Relaxed structures: P-6m2 LiPd(10-10) on Imma BaAg2(011)

10 cells of LiPd(10-10) on 4 of BaAg2(011), with [1-21-1] along [3-11]; the film is strained by +1.8% and −1.3% in the plane and −0.3% along its normal. The learned potential PET-MAD placed the film on the substrate, for up to three pairs of terminations. DFT then relaxed up to 6 Å on each side of the interface, with the rest of the substrate held and the rest of the film rigid, and the same atoms of each slab alone.

The interface (32 Ag, 16 Ba, 50 Li and 50 Pd atoms), relaxed in r2SCAN+rVV10:
148
Lattice="-7.4243 5.7813 0 -4.9495 -11.5626 0 0 0 35.84" pbc="T T F"
Ba -4.948 -9.379 7.031
Ba -7.423 -3.597 7.031
Ba -2.473 -3.597 7.031
Ba -4.948 2.184 7.031
Ag -9.895 -5.891 7.467
Ag -4.946 -5.891 7.467
Ag -7.42 -0.109 7.467
Ag -2.471 -0.109 7.467
Ag -7.42 -6.999 8.083
Ag -9.895 -1.218 8.083
Ag -4.945 -1.218 8.083
Ag -7.42 4.563 8.083
Ag -7.421 -9.527 9.39
Ag -9.896 -3.746 9.39
Ag -4.946 -3.746 9.39
Ag -7.421 2.035 9.39
Ag -4.947 -10.58 10.37
Ag -7.422 -4.798 10.37
Ag -2.472 -4.798 10.37
Ag -4.947 0.983 10.37
Ba -9.901 -7.14 10.489
Ba -4.952 -7.14 10.489
Ba -7.427 -1.359 10.489
Ba -2.477 -1.359 10.489
Ag -4.961 -0.552 12.704
Ag -7.476 5.19 12.703
Ag -7.408 -6.302 12.806
Ag -9.851 -0.555 12.798
Ba -9.96 -3.935 12.977
Ba -4.903 -3.942 12.953
Ba -7.445 1.811 13.202
Ba -2.506 1.856 13.189
Ag -7.387 -1.783 13.739
Ag -9.917 -7.181 13.915
Ag -2.557 -1.581 13.882
Ag -4.869 -7.174 13.981
Ag -4.507 -5.028 16
Ag -7.006 -3.627 15.978
Ba -5.179 -0.827 15.992
Ba -7.573 5.09 15.989
Ag -4.919 -9.043 16.068
Ag -5.16 2.666 16.131
Ba -7.375 -6.821 16.221
Ag -9.79 -4.623 16.208
Ba -9.482 -1.345 16.195
Ag -2.687 -3.036 16.336
Ag -2.737 1.316 16.736
Ag -7.647 1.699 16.684
Pd -2.744 -5.165 18.317
Pd -5.578 -4.673 18.388
Pd -8.247 -4.132 18.415
Pd -10.936 -3.553 18.437
Pd -2.052 -1.224 18.392
Pd -6.694 3.814 18.445
Pd -6.203 -8.785 18.505
Pd -8.899 -8.294 18.501
Pd -7.473 -0.16 18.554
Pd -4.707 -0.65 18.673
Li -4.508 -6.957 18.925
Li -9.934 -5.923 18.959
Li -3.796 -2.985 19.02
Li -6.523 -2.426 19.022
Li -5.739 1.598 18.97
Li -5.215 -11.084 19.148
Li -8.519 2.255 19.168
Li -7.221 -6.436 19.341
Li -9.252 -1.826 19.326
Li -2.93 1.045 19.314
Pd -4.136 -5.008 20.734
Pd -4.833 -9.011 20.819
Pd -6.856 -4.402 20.797
Pd -9.566 -3.871 20.805
Pd -8.857 0.214 20.831
Pd -5.329 3.694 20.811
Pd -8.066 4.262 20.795
Pd -7.556 -8.463 20.871
Pd -3.32 -0.962 20.895
Pd -6.126 -0.394 20.897
Li -5.107 -2.688 21.524
Li -7.076 1.949 21.544
Li -3.157 -7.296 21.598
Li -5.817 -6.718 21.581
Li -8.587 -6.146 21.605
Li -11.277 -5.58 21.552
Li -2.407 -3.272 21.579
Li -7.838 -2.118 21.592
Li -1.585 0.794 21.634
Li -4.389 1.36 21.567
Pd -6.202 -8.748 23.208
Pd -8.94 -8.18 23.198
Pd -2.774 -5.279 23.185
Pd -5.475 -4.7 23.163
Pd -8.195 -4.132 23.19
Pd -10.912 -3.559 23.187
Pd -1.987 -1.246 23.207
Pd -4.729 -0.664 23.216
Pd -7.476 -0.073 23.205
Pd -6.705 3.964 23.18
Li -5.226 -11.067 24.009
Li -4.483 -7.02 24.009
Li -7.206 -6.442 24.009
Li -9.928 -5.864 24.009
Li -3.741 -2.973 24.009
Li -6.463 -2.395 24.009
Li -9.185 -1.817 24.009
Li -2.999 1.074 24.009
Li -5.721 1.652 24.009
Li -8.443 2.23 24.009
Pd -4.855 -9.044 25.578
Pd -7.577 -8.466 25.578
Pd -4.113 -4.997 25.578
Pd -6.835 -4.419 25.578
Pd -9.557 -3.841 25.578
Pd -3.37 -0.95 25.578
Pd -6.093 -0.372 25.578
Pd -8.815 0.207 25.578
Pd -5.35 3.675 25.578
Pd -8.072 4.253 25.578
Li -5.842 -6.733 26.407
Li -8.564 -6.155 26.407
Li -11.287 -5.577 26.407
Li -2.377 -3.264 26.407
Li -5.1 -2.686 26.407
Li -7.822 -2.108 26.407
Li -10.544 -1.53 26.407
Li -1.635 0.783 26.407
Li -4.357 1.361 26.407
Li -7.08 1.939 26.407
Pd -6.222 -8.757 27.929
Pd -8.944 -8.179 27.929
Pd -2.757 -5.288 27.929
Pd -5.479 -4.71 27.929
Pd -8.201 -4.132 27.929
Pd -10.924 -3.554 27.929
Pd -2.014 -1.241 27.929
Pd -4.737 -0.663 27.929
Pd -7.459 -0.085 27.929
Pd -6.716 3.962 27.929
Li -5.233 -11.07 28.881
Li -4.491 -7.023 28.881
Li -7.213 -6.445 28.881
Li -9.935 -5.867 28.881
Li -3.748 -2.976 28.881
Li -6.47 -2.398 28.881
Li -9.193 -1.82 28.881
Li -3.006 1.071 28.881
Li -5.728 1.649 28.881
Li -8.45 2.227 28.881

The strained slab of P-6m2 LiPd(10-10) alone (50 Li and 50 Pd atoms), relaxed in r2SCAN+rVV10:
100
Lattice="-7.4243 5.7813 0 -4.9495 -11.5626 0 0 0 24" pbc="T T F"
Pd -6.21 -8.755 6.853
Pd -8.932 -8.177 6.853
Pd -2.745 -5.286 6.853
Pd -5.468 -4.708 6.853
Pd -8.19 -4.13 6.853
Pd -10.912 -3.552 6.853
Pd -2.003 -1.239 6.853
Pd -4.725 -0.661 6.853
Pd -7.447 -0.083 6.853
Pd -6.705 3.964 6.853
Li -5.219 -11.068 7.203
Li -4.477 -7.021 7.203
Li -7.199 -6.443 7.203
Li -9.922 -5.865 7.203
Li -3.735 -2.974 7.203
Li -6.457 -2.396 7.203
Li -9.179 -1.818 7.203
Li -2.992 1.073 7.203
Li -5.714 1.651 7.203
Li -8.437 2.229 7.203
Pd -4.848 -9.044 9.14
Pd -7.571 -8.466 9.14
Pd -4.106 -4.997 9.14
Pd -6.828 -4.419 9.14
Pd -9.55 -3.841 9.14
Pd -3.363 -0.95 9.14
Pd -6.086 -0.372 9.14
Pd -8.808 0.206 9.14
Pd -5.343 3.675 9.14
Pd -8.066 4.253 9.14
Li -5.838 -6.732 9.751
Li -8.56 -6.154 9.751
Li -11.283 -5.576 9.751
Li -2.374 -3.263 9.751
Li -5.096 -2.685 9.751
Li -7.818 -2.107 9.751
Li -10.54 -1.529 9.751
Li -1.631 0.784 9.751
Li -4.353 1.362 9.751
Li -7.076 1.94 9.751
Pd -6.209 -8.756 11.457
Pd -8.931 -8.178 11.457
Pd -2.744 -5.287 11.457
Pd -5.466 -4.709 11.457
Pd -8.188 -4.131 11.457
Pd -10.911 -3.553 11.457
Pd -2.002 -1.24 11.457
Pd -4.724 -0.662 11.457
Pd -7.446 -0.084 11.457
Pd -6.704 3.963 11.457
Li -5.217 -11.069 12.245
Li -4.475 -7.022 12.245
Li -7.197 -6.444 12.245
Li -9.919 -5.866 12.245
Li -3.733 -2.975 12.245
Li -6.455 -2.397 12.245
Li -9.177 -1.819 12.245
Li -2.99 1.072 12.245
Li -5.712 1.65 12.245
Li -8.435 2.228 12.245
Pd -4.847 -9.046 13.814
Pd -7.569 -8.468 13.814
Pd -4.104 -4.999 13.814
Pd -6.827 -4.421 13.814
Pd -9.549 -3.843 13.814
Pd -3.362 -0.952 13.814
Pd -6.084 -0.374 13.814
Pd -8.806 0.204 13.814
Pd -5.342 3.673 13.814
Pd -8.064 4.251 13.814
Li -5.834 -6.735 14.643
Li -8.556 -6.157 14.643
Li -11.278 -5.579 14.643
Li -2.369 -3.266 14.643
Li -5.091 -2.688 14.643
Li -7.814 -2.11 14.643
Li -10.536 -1.532 14.643
Li -1.627 0.781 14.643
Li -4.349 1.359 14.643
Li -7.071 1.937 14.643
Pd -6.213 -8.759 16.165
Pd -8.935 -8.181 16.165
Pd -2.748 -5.29 16.165
Pd -5.471 -4.712 16.165
Pd -8.193 -4.134 16.165
Pd -10.915 -3.556 16.165
Pd -2.006 -1.243 16.165
Pd -4.728 -0.665 16.165
Pd -7.45 -0.087 16.165
Pd -6.708 3.96 16.165
Li -5.224 -11.072 17.117
Li -4.482 -7.025 17.117
Li -7.204 -6.447 17.117
Li -9.927 -5.869 17.117
Li -3.74 -2.978 17.117
Li -6.462 -2.4 17.117
Li -9.184 -1.822 17.117
Li -2.997 1.069 17.117
Li -5.719 1.647 17.117
Li -8.442 2.225 17.117
